Relaxed structures from a DFT study of F on O's site in amorphous InGaZnO4 (cooled at 270 K/ps)

They can include metastable forms and reference structures, such as a clean host or a free molecule. Learned potentials proposed many of the starting structures, and made any amorphous part.

A periodic cell (24 Ga, 24 In, 96 O and 24 Zn atoms), relaxed in r2SCAN:
168
Lattice="12.9055 0 0 0 12.9055 0 0 0 12.9055" pbc="T T T"
In 10.197 7.858 0.03
Zn 11.045 11.353 0.123
O 0.563 0.994 0.203
O 4.186 4.503 0.453
O 2.983 9.987 0.531
Ga 4.144 2.68 0.648
Zn 1.438 11.341 0.69
O 5.816 12.066 0.796
In 0.012 6.574 0.885
O 12.62 10.668 0.896
O 10.856 5.653 1.039
In 3.133 6.144 1.106
O 8.508 8.64 1.202
O 9.201 11.347 1.16
O 8.052 4.059 1.256
In 9.323 0.568 1.415
O 1.214 4.868 1.421
O 10.538 2.407 1.565
O 11.552 8.044 1.688
Ga 1.449 1.249 1.782
Zn 9.867 4.21 1.824
O 5.596 2.533 1.888
O 1.871 7.72 1.939
In 6.562 8.602 1.985
Ga 3.208 9.029 2.041
O 4.635 7.725 2.056
O 2.043 12.48 2.145
O 3.018 2.296 2.208
Zn 12.349 9.624 2.46
Ga 6.945 3.579 2.55
Zn 9.106 10.042 2.623
Zn 6.424 11.998 2.646
O 10.98 0.017 2.845
O 0.441 2.389 2.787
O 7.928 0.282 3
Zn 10.741 6.731 3
In 1.799 3.91 3.197
O 3.033 5.651 3.302
O 7.136 10.212 3.258
In 11.472 1.928 3.408
O 6.552 5.16 3.45
O 3.624 10.119 3.438
In 4.738 1.786 3.57
O 9.546 5.127 3.612
O 10.669 10.173 3.821
In 4.877 6.411 3.899
O 12.48 6.47 3.894
O 0.732 9.269 3.857
O 6.641 7.621 4.038
In 2.768 12.02 3.982
O 4.886 12.676 3.958
Ga 8.068 6.257 4.121
In 1.556 7.276 4.068
O 9.285 7.736 4.06
O 6.992 2.569 4.192
Ga 11.028 11.92 4.349
O 9.715 2.276 4.537
Ga 8.235 1.081 4.617
O 12.83 11.958 4.917
O 2.179 0.753 5.096
O 3.66 7.793 5.122
O 4.317 2.922 5.203
O 1.581 4.141 5.256
In 6.964 9.256 5.3
Ga 3.685 9.609 5.269
O 12.416 1.901 5.408
Ga 0.526 10.232 5.379
In 9.739 4.131 5.527
In 10.297 8.876 5.546
O 9.804 12.703 5.535
In 6.256 3.84 5.698
O 7.975 5.312 5.822
O 4.937 5.46 5.829
Ga 12.227 6.43 5.751
O 5.277 10.332 5.842
O 2.294 10.721 5.754
Zn 5.572 12.247 5.795
O 11.708 4.674 5.929
Ga 0.574 0.406 6.128
O 7.235 0.353 6.063
Ga 0.143 3.466 6.144
O 0.976 7.149 6.094
Zn 3.187 4.48 6.299
O 8.621 9.911 6.311
Zn 3.319 1.702 6.382
O 12.056 9.706 6.447
Zn 10.717 1.389 6.552
O 10.71 7.094 6.582
In 4.633 7.131 7.064
O 9.732 2.888 7.208
O 6.61 7.804 7.181
In 8.838 11.829 7.199
O 12.032 0.228 7.346
O 4.688 0.368 7.342
O 6.482 2.898 7.48
Zn 7.985 6.238 7.478
O 1.746 0.65 7.683
O 2.87 3.049 7.754
O 3.175 5.856 7.842
Ga 6.426 1.101 7.934
Zn 1.779 7.298 7.868
O 3.374 8.572 7.887
O 0.092 3.272 7.978
Zn 11.845 10.215 8.258
O 7.366 12.476 8.51
Ga 3.276 12.875 8.505
Zn 10.662 6.972 8.571
O 10.193 11.293 8.683
Ga 1.478 2.226 8.846
O 5.947 10.058 8.769
O 0.32 6.551 8.858
O 8.686 7.387 8.859
Ga 7.198 8.598 8.936
O 8.042 4.849 8.954
Ga 4.173 9.755 9.017
O 3.012 11.175 9.017
Zn 3.181 4.478 9.133
Ga 12.893 4.781 9.117
In 9.717 3.355 9.212
O 11.271 8.641 9.325
In 11.722 0.134 9.379
Zn 6.506 3.681 9.372
O 11.074 5.063 9.465
O 10.037 1.279 9.618
O 6.243 1.711 9.749
O 12.647 11.23 9.728
O 3.117 1.191 9.918
Ga 6.854 11.412 9.931
O 1.465 4.037 10.031
Zn 9.921 9.844 10.047
O 0.5 1.272 10.188
O 4.599 3.888 10.223
O 6.437 7.365 10.211
O 7.948 9.809 10.231
Ga 7.903 6.086 10.434
Zn 12.676 7.795 10.368
O 1.426 8.758 10.485
In 1.536 10.771 10.466
Ga 4.621 2.03 10.575
O 4.159 9.327 10.857
O 5.4 12.11 10.939
Zn 9.192 0.779 11.262
O 9.497 3.46 11.291
O 6.889 4.726 11.323
Zn 2.67 7.745 11.429
O 7.885 12.127 11.436
Ga 5.493 8.195 11.545
Ga 1.705 0.971 11.589
O 9.187 6.528 11.644
Zn 5.086 5.09 11.761
In 10.772 5.064 11.771
O 11.927 6.958 11.922
O 2.309 12.082 11.892
O 10.169 9.787 11.998
O 12.291 3.659 12.087
O 4.336 6.905 12.134
In 1.372 4.152 12.197
Ga 6.466 0.305 12.337
O 5.111 1.658 12.3
O 2.632 2.476 12.292
O 1.727 6.283 12.314
Zn 7.882 3.382 12.373
In 4.441 11.017 12.409
O 10.662 0.309 12.514
In 8.16 10.309 12.529
O 7.94 1.416 12.774
Zn 11.727 1.959 12.833
O 6.167 9.363 12.821

A periodic cell (24 Ga, 24 In, 96 O and 24 Zn atoms), relaxed in r2SCAN:
168
Lattice="12.9055 0 0 0 12.9055 0 0 0 12.9055" pbc="T T T"
Zn 11.696 2.097 0.012
Zn 11.036 11.393 0.039
In 10.208 7.834 0.183
O 4.543 4.493 0.442
Ga 4.347 2.696 0.64
O 3.162 10.203 0.732
Zn 1.499 11.25 0.723
In 12.665 5.893 0.792
O 12.611 10.752 0.843
O 6.06 12.011 0.771
O 10.524 5.728 0.97
In 3.411 6.116 1.08
O 9.256 11.392 1.135
O 7.902 4.009 1.247
O 8.549 8.704 1.266
In 9.383 0.602 1.447
O 10.517 2.495 1.622
Ga 1.456 1.346 1.663
Zn 9.685 4.246 1.844
O 2.067 7.69 1.831
O 2.977 2.401 2.031
O 4.719 7.694 2.008
O 11.662 7.937 1.968
In 6.596 8.617 2.033
O 5.58 2.36 2.075
Ga 3.309 9 2.059
O 1.926 12.57 2.126
Zn 12.084 9.87 2.402
O 0.446 2.57 2.595
Ga 6.856 3.556 2.615
O 0.331 5.514 2.727
Zn 9.044 10.213 2.678
Zn 6.436 12.079 2.682
O 11.078 0.072 2.855
O 8.014 0.273 3.042
O 3.344 5.282 3.003
Zn 10.556 6.836 3.194
In 1.737 4.051 3.269
In 0.593 7.507 3.284
O 7.142 10.253 3.291
In 11.567 2.003 3.401
O 6.473 5.169 3.471
O 3.705 10.066 3.476
In 4.317 1.725 3.563
O 9.457 5.225 3.589
O 0.711 9.543 3.666
O 10.651 10.244 3.837
In 2.75 11.917 3.895
O 4.867 12.657 3.894
In 4.769 6.418 3.958
O 6.53 7.648 4.065
Ga 7.92 6.274 4.164
O 9.086 7.811 4.21
O 7.34 2.764 4.279
Ga 11.052 11.989 4.373
Ga 8.272 1.113 4.642
O 9.872 2.186 4.608
O 11.947 7.376 4.703
O 2.328 0.765 4.966
O 12.859 11.984 4.952
O 4.369 2.885 5.212
O 12.583 1.952 5.337
O 1.604 4.234 5.308
O 3.735 7.765 5.296
In 7.05 9.234 5.342
Ga 3.75 9.569 5.285
In 9.588 4.071 5.437
Ga 0.548 10.251 5.351
O 11.616 4.639 5.538
In 10.399 8.792 5.568
O 9.849 12.695 5.594
In 6.246 3.838 5.689
O 2.321 10.683 5.72
Zn 5.597 12.241 5.731
O 7.925 5.332 5.842
O 4.921 5.431 5.866
O 5.335 10.329 5.857
O 7.231 0.381 6.042
Ga 0.663 0.464 6.063
Ga 0.101 3.585 6.108
Ga 11.917 6.325 6.207
Zn 3.199 4.506 6.334
O 8.736 9.89 6.342
Zn 3.413 1.675 6.413
Zn 10.793 1.439 6.516
O 12.195 9.593 6.497
O 10.323 6.991 6.887
In 4.71 7.123 7.121
O 9.809 2.938 7.188
O 6.668 7.848 7.206
In 8.959 11.772 7.239
O 4.743 0.336 7.333
O 12.128 0.327 7.321
O 0.367 6.212 7.41
Zn 8.238 6.339 7.433
O 6.534 2.89 7.459
O 1.827 0.682 7.59
O 2.879 3.04 7.726
Ga 6.506 1.083 7.883
O 0.017 3.387 7.925
O 3.265 5.832 7.913
O 3.402 8.511 8.061
Zn 1.918 7.227 8.242
Zn 11.996 10.187 8.293
O 7.495 12.482 8.493
Ga 3.309 12.849 8.472
Ga 1.39 2.306 8.691
O 10.35 11.274 8.728
O 5.986 10.136 8.761
O 8.21 4.88 8.939
Zn 10.539 7.021 8.863
Ga 0.184 5.101 8.977
O 8.608 7.446 9.002
Ga 7.142 8.635 8.983
Ga 4.231 9.812 9.027
O 2.987 11.152 8.969
Zn 3.303 4.384 9.124
In 9.867 3.386 9.172
In 11.866 0.089 9.346
Zn 6.669 3.661 9.309
O 11.375 8.646 9.407
O 11.254 5.202 9.487
O 10.224 1.307 9.62
O 6.379 1.688 9.717
O 12.886 11.208 9.69
O 3.293 1.073 9.925
O 1.492 3.974 9.89
O 1.028 6.626 9.874
Ga 6.952 11.464 9.933
O 0.622 1.316 10.115
Zn 9.953 9.858 10.088
O 4.746 3.83 10.154
O 6.308 7.404 10.223
O 7.98 9.839 10.245
Ga 7.874 6.172 10.393
Ga 4.764 1.981 10.59
In 1.719 10.631 10.584
Zn 12.659 8.063 10.675
O 4.138 9.512 10.876
O 5.533 12.156 10.973
Zn 9.339 0.816 11.245
O 9.61 3.441 11.271
O 6.981 4.754 11.264
Ga 1.937 0.92 11.422
Zn 2.198 7.117 11.403
O 1.338 8.845 11.397
O 8.046 12.14 11.417
Ga 5.268 8.191 11.536
Zn 5.148 5.067 11.642
O 9.19 6.676 11.566
In 10.668 5.171 11.657
In 1.365 3.721 11.95
O 2.354 12.092 11.946
O 4.098 6.823 11.969
O 10.198 9.746 12.043
O 2.97 2.436 12.09
O 11.906 6.961 12.058
Ga 6.646 0.305 12.333
O 5.374 1.71 12.314
Zn 7.917 3.388 12.341
In 4.579 11.042 12.442
O 12.299 3.977 12.494
In 8.158 10.294 12.544
O 10.778 0.394 12.555
O 8.102 1.436 12.761
O 1.704 5.627 12.777
O 6.149 9.267 12.812
O 0.722 1.466 12.888

A periodic cell (1 F, 24 Ga, 24 In, 95 O and 24 Zn atoms, charge +1), relaxed in r2SCAN:
168
Lattice="12.9055 0 0 0 12.9055 0 0 0 12.9055" pbc="T T T"
Zn 11.705 2.084 0.019
Zn 11.05 11.4 0.04
In 10.203 7.84 0.174
O 4.528 4.493 0.478
Ga 4.347 2.688 0.671
Zn 1.529 11.233 0.744
In 12.652 5.847 0.764
O 12.629 10.767 0.845
O 6.126 11.948 0.755
O 3.241 10.25 0.874
O 10.515 5.728 0.957
In 3.369 6.138 1.046
O 9.266 11.396 1.14
O 7.892 3.969 1.263
O 8.514 8.713 1.25
In 9.383 0.607 1.445
O 10.515 2.501 1.621
Ga 1.457 1.32 1.675
Zn 9.677 4.253 1.839
O 2.055 7.718 1.831
O 2.96 2.402 2.039
O 4.708 7.676 2.026
O 11.593 7.987 1.966
In 6.571 8.614 2.004
O 5.551 2.318 2.13
Ga 3.307 8.997 2.174
O 1.945 12.553 2.163
Zn 12.049 9.923 2.404
O 0.439 2.571 2.569
Ga 6.876 3.471 2.637
O 0.31 5.529 2.706
Zn 9.025 10.22 2.673
Zn 6.44 12.092 2.674
O 11.075 0.072 2.848
O 3.29 5.317 2.985
O 8.021 0.267 3.052
Zn 10.511 6.869 3.188
In 0.525 7.541 3.224
In 1.706 4.056 3.258
O 7.117 10.233 3.287
In 11.574 2.001 3.393
O 6.496 5.097 3.497
In 4.239 1.671 3.594
O 9.443 5.248 3.587
O 0.676 9.567 3.669
O 3.625 9.918 3.714
In 4.817 6.314 3.862
O 10.62 10.259 3.851
In 2.764 11.837 3.92
O 4.869 12.608 3.891
O 6.472 7.614 4.084
Ga 7.906 6.269 4.188
O 9.024 7.835 4.24
O 7.392 2.75 4.317
Ga 11.025 12.006 4.374
O 9.903 2.168 4.617
Ga 8.297 1.08 4.667
O 11.907 7.394 4.681
O 2.383 0.737 4.954
O 12.832 12.007 4.955
O 4.36 2.908 5.204
F 3.606 7.716 5.226
O 12.622 1.964 5.323
O 1.605 4.263 5.299
In 7.057 9.236 5.304
In 9.576 4.054 5.414
Ga 0.481 10.267 5.352
O 11.606 4.639 5.521
In 10.372 8.803 5.58
Ga 3.664 9.581 5.63
O 9.826 12.704 5.605
In 6.243 3.831 5.684
Zn 5.598 12.221 5.731
O 4.888 5.482 5.836
O 2.223 10.709 5.832
O 7.913 5.322 5.857
O 5.331 10.295 5.916
O 7.215 0.373 6.054
Ga 0.675 0.474 6.056
Ga 0.102 3.602 6.098
Ga 11.91 6.328 6.172
Zn 3.204 4.501 6.322
Zn 3.432 1.692 6.436
O 8.713 9.899 6.358
Zn 10.805 1.452 6.519
O 12.156 9.592 6.509
O 10.332 6.99 6.896
O 9.802 2.944 7.181
O 6.741 7.847 7.186
O 4.734 0.328 7.331
O 12.144 0.351 7.323
O 0.403 6.22 7.338
In 4.893 7.011 7.264
In 8.955 11.776 7.26
Zn 8.331 6.315 7.438
O 6.479 2.898 7.47
O 1.843 0.734 7.576
O 3.507 8.648 7.633
O 2.886 3.095 7.73
Ga 6.492 1.083 7.89
O 0.024 3.424 7.917
O 3.344 5.907 7.992
Zn 1.94 7.265 8.109
Zn 12.003 10.211 8.302
O 7.493 12.494 8.506
Ga 3.296 12.85 8.469
Ga 1.384 2.343 8.687
O 6.023 10.129 8.74
O 10.36 11.296 8.742
O 8.211 4.873 8.938
Zn 10.573 7.052 8.878
Ga 4.258 9.83 8.912
O 2.979 11.132 8.909
Ga 0.201 5.156 8.952
O 8.638 7.442 9.011
Ga 7.199 8.648 8.978
In 9.882 3.39 9.164
Zn 3.306 4.399 9.158
Zn 6.67 3.65 9.326
In 11.886 0.107 9.35
O 11.393 8.676 9.426
O 11.278 5.234 9.476
O 10.24 1.319 9.62
O 6.368 1.681 9.73
O 0.02 11.232 9.676
O 1.072 6.729 9.777
O 3.302 1.049 9.934
O 1.489 4.033 9.886
Ga 6.958 11.463 9.936
O 0.643 1.35 10.122
O 6.281 7.381 10.13
Zn 9.97 9.889 10.107
O 4.747 3.825 10.176
O 7.993 9.841 10.254
Ga 7.877 6.162 10.382
Ga 4.757 1.976 10.615
In 1.749 10.613 10.57
Zn 12.67 8.102 10.704
O 4.09 9.444 10.745
O 5.525 12.113 10.979
Zn 9.344 0.821 11.239
O 9.606 3.452 11.257
O 6.983 4.756 11.27
Ga 1.952 0.896 11.43
Zn 2.193 7.12 11.365
O 8.05 12.148 11.406
Ga 5.248 8.165 11.459
O 1.344 8.861 11.457
In 10.661 5.177 11.641
O 9.175 6.68 11.569
Zn 5.154 5.041 11.678
In 1.363 3.694 11.937
O 4.093 6.806 11.943
O 11.91 6.954 12.045
O 2.382 12.057 11.952
O 2.978 2.428 12.086
O 10.197 9.756 12.055
Ga 6.65 0.293 12.335
O 5.364 1.684 12.342
Zn 7.925 3.386 12.344
In 4.593 10.991 12.444
O 12.297 3.959 12.479
O 10.78 0.395 12.551
In 8.149 10.315 12.554
O 1.689 5.627 12.734
O 8.102 1.434 12.758
O 6.106 9.239 12.75
O 0.735 1.43 12.893

A periodic cell (1 F, 24 Ga, 24 In, 95 O and 24 Zn atoms, charge +1), relaxed in HSE06:
168
Lattice="12.9055 0 0 0 12.9055 0 0 0 12.9055" pbc="T T T"
O 0.712 1.367 0.032
Zn 11.729 2.071 0.041
Zn 11.044 11.396 0.055
In 10.205 7.826 0.17
O 4.489 4.498 0.459
Ga 4.319 2.697 0.654
Zn 1.525 11.261 0.747
In 12.656 5.854 0.759
O 6.065 11.981 0.763
O 10.534 5.72 0.945
O 3.238 10.25 0.854
O 12.625 10.768 0.852
In 3.369 6.153 1.05
O 9.239 11.395 1.132
O 8.524 8.696 1.248
O 7.923 3.963 1.258
In 9.377 0.605 1.441
O 10.529 2.487 1.634
Ga 1.457 1.323 1.701
Zn 9.7 4.25 1.845
O 2.083 7.725 1.859
O 4.726 7.695 2.034
O 11.605 7.973 1.958
In 6.593 8.607 2.003
O 2.97 2.388 2.066
O 5.554 2.36 2.09
Ga 3.322 9.017 2.166
O 1.934 12.555 2.19
Zn 12.055 9.914 2.409
O 0.445 2.563 2.612
Ga 6.885 3.492 2.616
O 0.343 5.541 2.682
Zn 9.022 10.218 2.664
Zn 6.438 12.084 2.668
O 11.043 0.073 2.874
O 8.014 0.273 3.046
O 3.306 5.317 2.977
Zn 10.527 6.861 3.195
In 0.527 7.542 3.212
In 1.713 4.065 3.252
O 7.111 10.222 3.279
In 11.565 1.986 3.406
O 6.525 5.124 3.457
In 4.308 1.702 3.572
O 9.462 5.234 3.597
O 0.666 9.552 3.679
O 3.612 9.956 3.698
In 4.844 6.306 3.838
O 10.61 10.258 3.85
In 2.758 11.868 3.934
O 4.853 12.638 3.902
O 6.489 7.611 4.091
Ga 7.926 6.258 4.188
O 9.04 7.816 4.235
O 7.329 2.737 4.293
Ga 11.004 11.999 4.393
O 9.87 2.185 4.615
Ga 8.273 1.096 4.656
O 11.924 7.388 4.676
O 2.333 0.711 5.001
O 12.801 11.995 4.979
O 4.366 2.89 5.204
F 3.64 7.742 5.226
O 12.591 1.96 5.334
O 1.607 4.247 5.285
In 7.049 9.233 5.297
Ga 0.468 10.261 5.349
In 9.609 4.066 5.431
O 11.623 4.651 5.528
In 10.37 8.794 5.569
Ga 3.666 9.603 5.595
O 9.812 12.706 5.624
In 6.246 3.82 5.69
Zn 5.586 12.23 5.743
O 7.924 5.299 5.848
O 4.902 5.477 5.803
O 2.213 10.691 5.826
O 5.334 10.293 5.899
O 7.199 0.391 6.047
Ga 0.658 0.466 6.07
Ga 0.106 3.595 6.091
Ga 11.923 6.339 6.174
Zn 3.209 4.486 6.305
O 8.707 9.898 6.319
Zn 3.412 1.669 6.423
Zn 10.791 1.449 6.516
O 12.137 9.588 6.498
O 10.338 6.99 6.885
O 9.835 2.968 7.195
In 4.877 7.017 7.218
O 6.728 7.826 7.199
O 4.721 0.328 7.345
O 12.134 0.358 7.332
O 0.407 6.232 7.342
In 8.945 11.753 7.256
Zn 8.315 6.303 7.441
O 6.483 2.895 7.467
O 1.826 0.724 7.61
O 2.886 3.076 7.714
O 3.512 8.631 7.667
Ga 6.488 1.077 7.88
O 0.046 3.432 7.908
O 3.362 5.888 7.955
Zn 1.96 7.254 8.115
Zn 11.973 10.216 8.294
O 7.475 12.469 8.485
Ga 3.286 12.859 8.493
Ga 1.386 2.34 8.689
O 10.333 11.288 8.733
O 6.017 10.104 8.751
O 8.22 4.865 8.943
Ga 0.213 5.158 8.94
Zn 10.57 7.055 8.865
Ga 4.252 9.815 8.94
O 2.992 11.135 8.937
O 8.635 7.434 9.012
Ga 7.189 8.628 8.997
Zn 3.325 4.38 9.124
In 9.897 3.392 9.172
In 11.885 0.131 9.345
Zn 6.673 3.646 9.328
O 11.396 8.673 9.425
O 11.297 5.234 9.478
O 10.244 1.322 9.637
O 6.372 1.673 9.714
O 12.9 11.258 9.657
O 1.095 6.718 9.781
O 1.504 4.038 9.867
Ga 6.95 11.454 9.933
O 3.291 1.062 9.954
O 0.634 1.367 10.132
Zn 9.966 9.876 10.107
O 4.742 3.812 10.181
O 6.311 7.374 10.175
O 7.987 9.836 10.255
Ga 7.891 6.149 10.391
Ga 4.769 1.962 10.595
In 1.709 10.664 10.557
Zn 12.682 8.082 10.69
O 4.125 9.437 10.77
O 5.521 12.103 10.98
Zn 9.334 0.792 11.244
O 9.626 3.474 11.248
O 6.986 4.744 11.264
Zn 2.221 7.167 11.365
O 1.353 8.894 11.396
O 8.026 12.133 11.415
Ga 1.918 0.919 11.459
Ga 5.279 8.171 11.485
In 10.688 5.179 11.636
O 9.194 6.662 11.57
Zn 5.16 5.042 11.676
In 1.382 3.769 11.906
O 2.353 12.071 11.943
O 4.112 6.823 11.964
O 11.915 6.957 12.048
O 2.914 2.446 12.127
O 10.19 9.742 12.061
Ga 6.627 0.29 12.342
O 5.322 1.675 12.329
Zn 7.95 3.384 12.339
In 4.592 10.987 12.44
O 12.331 3.965 12.48
In 8.162 10.3 12.541
O 10.758 0.392 12.569
O 1.692 5.673 12.733
O 8.084 1.423 12.753
O 6.134 9.251 12.77

A periodic cell (24 Ga, 24 In, 96 O and 24 Zn atoms), relaxed in HSE06:
168
Lattice="12.9055 0 0 0 12.9055 0 0 0 12.9055" pbc="T T T"
O 0.691 1.364 0.045
Zn 11.729 2.078 0.042
Zn 11.028 11.393 0.06
In 10.206 7.818 0.175
O 4.483 4.498 0.414
Ga 4.308 2.703 0.621
O 3.167 10.215 0.729
Zn 1.499 11.28 0.735
In 12.669 5.908 0.79
O 12.608 10.755 0.848
O 6.013 12.031 0.767
O 10.546 5.719 0.958
In 3.415 6.139 1.086
O 9.228 11.394 1.132
O 7.939 4.012 1.237
O 8.564 8.683 1.269
In 9.37 0.605 1.443
O 10.531 2.481 1.636
Ga 1.459 1.341 1.702
Zn 9.713 4.243 1.851
O 2.101 7.706 1.861
O 5.589 2.415 2.019
O 4.742 7.714 2.015
O 11.681 7.92 1.957
In 6.623 8.604 2.036
O 2.993 2.38 2.065
Ga 3.332 9.024 2.06
O 1.918 12.564 2.169
Zn 12.093 9.862 2.405
O 0.454 2.561 2.64
Ga 6.862 3.598 2.584
O 0.374 5.526 2.702
Zn 9.043 10.204 2.669
Zn 6.436 12.063 2.668
O 11.04 0.072 2.885
O 7.997 0.289 3.029
O 3.361 5.287 2.996
Zn 10.577 6.827 3.197
In 1.752 4.054 3.262
In 0.6 7.51 3.271
O 7.139 10.243 3.28
In 11.557 1.985 3.416
O 6.5 5.216 3.416
In 4.419 1.758 3.536
O 3.696 10.092 3.48
O 9.479 5.21 3.598
O 0.699 9.529 3.674
O 10.641 10.241 3.836
In 4.792 6.423 3.943
In 2.757 11.94 3.92
O 4.855 12.686 3.898
O 6.552 7.654 4.077
O 7.258 2.758 4.244
Ga 7.94 6.269 4.163
O 9.11 7.789 4.201
Ga 11.022 11.979 4.393
Ga 8.234 1.139 4.625
O 9.831 2.205 4.604
O 11.969 7.368 4.697
O 2.272 0.721 5.03
O 12.816 11.969 4.985
O 4.37 2.864 5.207
O 12.549 1.945 5.348
O 1.607 4.215 5.293
O 3.77 7.772 5.282
In 7.036 9.238 5.342
Ga 3.747 9.573 5.274
Ga 0.532 10.245 5.348
In 9.622 4.087 5.452
O 11.636 4.647 5.545
In 10.397 8.779 5.555
O 9.828 12.693 5.616
In 6.245 3.826 5.699
O 2.307 10.66 5.714
Zn 5.581 12.25 5.74
O 7.935 5.311 5.83
O 4.938 5.425 5.835
O 5.335 10.332 5.841
O 7.2 0.414 6.027
Ga 0.635 0.45 6.087
Ga 0.108 3.574 6.1
Ga 11.935 6.333 6.204
Zn 3.208 4.491 6.312
O 8.731 9.886 6.306
Zn 3.39 1.652 6.396
Zn 10.768 1.438 6.511
O 12.177 9.583 6.489
O 10.336 6.988 6.875
In 4.715 7.12 7.096
O 9.835 2.965 7.199
O 6.664 7.83 7.217
In 8.957 11.743 7.242
O 4.723 0.338 7.348
O 12.105 0.337 7.334
O 0.376 6.221 7.41
Zn 8.221 6.324 7.435
O 6.53 2.89 7.461
O 1.797 0.671 7.636
O 2.874 3.022 7.706
Ga 6.498 1.078 7.868
O 0.039 3.393 7.916
O 3.295 5.819 7.885
O 3.428 8.494 8.073
Zn 1.945 7.209 8.243
Zn 11.967 10.191 8.287
O 7.477 12.459 8.463
Ga 3.293 12.857 8.496
Ga 1.391 2.301 8.699
O 10.327 11.266 8.726
Zn 10.539 7.024 8.85
O 5.984 10.113 8.77
O 8.217 4.871 8.942
Ga 0.196 5.105 8.962
O 8.608 7.435 9.002
Ga 7.14 8.619 8.998
O 3 11.153 8.993
Zn 3.324 4.359 9.085
Ga 4.229 9.8 9.05
In 9.882 3.392 9.178
In 11.862 0.116 9.345
Zn 6.67 3.655 9.314
O 11.379 8.643 9.41
O 11.274 5.202 9.489
O 10.222 1.314 9.636
O 6.38 1.676 9.701
O 12.861 11.24 9.67
O 3.272 1.088 9.944
O 1.508 3.983 9.868
O 1.056 6.618 9.876
Ga 6.945 11.455 9.924
O 0.603 1.34 10.136
Zn 9.952 9.847 10.095
O 4.737 3.813 10.161
O 7.977 9.836 10.243
O 6.335 7.395 10.252
Ga 7.89 6.156 10.397
Ga 4.771 1.96 10.565
In 1.68 10.684 10.566
Zn 12.675 8.043 10.664
O 4.178 9.501 10.894
O 5.527 12.147 10.967
Zn 9.325 0.792 11.25
O 9.629 3.466 11.261
O 6.98 4.743 11.254
O 1.35 8.881 11.332
Zn 2.232 7.174 11.401
O 8.022 12.128 11.419
Ga 1.89 0.941 11.463
Zn 5.15 5.067 11.638
O 9.207 6.653 11.566
Ga 5.306 8.195 11.557
In 10.7 5.169 11.654
In 1.391 3.818 11.914
O 2.332 12.102 11.937
O 4.123 6.842 11.987
O 2.885 2.454 12.139
O 11.909 6.965 12.058
O 10.185 9.735 12.054
Ga 6.619 0.303 12.332
O 5.311 1.686 12.301
Zn 7.943 3.392 12.335
In 4.572 11.042 12.431
O 12.34 3.98 12.497
In 8.164 10.289 12.537
O 10.749 0.393 12.575
O 8.075 1.431 12.752
O 1.706 5.691 12.773
O 6.185 9.271 12.827
